Relaxed surfaces of Ga4Al3K8MnO20H4 (P1)

Miller indices refer to the conventional cell with roughly a = 5.5 Å, b = 5.5 Å, c = 19.8 Å, alpha = 84.9°, beta = 83.8°, gamma = 90.5°. A slab's termination, or an adsorbate's site, needn't be the most stable one. Unless it was free, the lattice is the bulk crystal's, which may come from another functional.

A (001) slab (3 Al, 4 Ga, 4 H, 8 K, 1 Mn and 20 O atoms), relaxed in r2SCAN with the first 21 atoms held:
40
Lattice="5.4959 0 0 -0.0375 5.4999 0 0 0 33.9352" pbc="T T F"
O 1.588 0.66 12.495
K 4.834 1.95 13.098
Ga 2.312 4.597 13.133
O 3.871 5.114 13.963
O 1.04 3.888 14.254
K 2.153 1.58 15.099
Al 5.074 4.469 15.068
O 4.374 3.037 15.825
O 0.105 0.207 16.219
Ga 4.847 1.701 16.994
K 2.207 4.253 17.031
O 3.267 1.076 17.712
O 0.525 2.361 18.245
K 4.914 4.657 18.902
Ga 2.089 1.694 18.979
O 2.821 3.149 19.827
O 1.619 0.273 20.033
Al 2.304 4.437 20.89
K 4.999 1.902 21.094
O 3.862 4.899 21.657
H 0.253 4.393 21.969
H 5.479 0.512 7.41
O 4.267 3.049 8.23
H 4.767 3.873 8.163
O 5.376 0.313 8.343
K 2.187 4.45 9.049
Al 4.794 1.744 9.281
O 3.461 1.069 10.19
O 0.583 2.331 10.303
Ga 2.12 1.835 11.18
K 5.065 4.672 11.259
O 2.819 3.415 11.823
O 1.102 3.939 22.101
H 3.822 4.987 22.618
O 4.186 2.163 23.692
O 4.112 5.202 24.583
K 0.943 3.718 24.743
Mn 3.81 1.233 24.935
O 2.248 1.361 25.246
O 4.661 1.709 26.182

A (001) slab (3 Al, 4 Ga, 4 H, 8 K, 1 Mn and 20 O atoms), relaxed in r2SCAN with the first 21 atoms held:
40
Lattice="5.4959 0 0 -0.0375 5.4999 0 0 0 34.1296" pbc="T T F"
O 5.37 0.075 12.291
K 2.374 4.328 12.796
Al 4.833 1.633 13.003
O 3.445 1.089 13.906
O 0.576 2.33 14.014
Ga 2.106 1.83 14.908
K 5.108 4.653 15.003
O 2.808 3.416 15.547
O 1.588 0.66 16.228
K 4.834 1.95 16.83
Ga 2.312 4.597 16.865
O 3.871 5.114 17.695
O 1.04 3.888 17.986
K 2.153 1.58 18.831
Al 5.074 4.469 18.801
O 4.374 3.037 19.558
O 0.105 0.207 19.951
Ga 4.847 1.701 20.727
K 2.207 4.253 20.764
O 3.267 1.076 21.444
O 0.525 2.361 21.978
O 2.158 5.479 7.76
O 5.319 5.106 8.866
O 1.642 3.263 9.039
Mn 1.391 4.839 8.986
K 3.959 1.893 9.276
O 1.984 0.026 10.334
H 0.466 0.189 11.535
O 4.413 2.805 11.741
H 4.842 3.672 11.8
K 4.923 4.635 22.629
Ga 2.09 1.708 22.709
O 2.853 3.171 23.531
O 1.618 0.301 23.78
Al 2.216 4.401 24.601
K 4.883 1.783 24.819
O 0.922 3.758 25.605
O 3.668 4.853 25.572
H 0.126 4.291 25.73
H 3.468 4.945 26.506
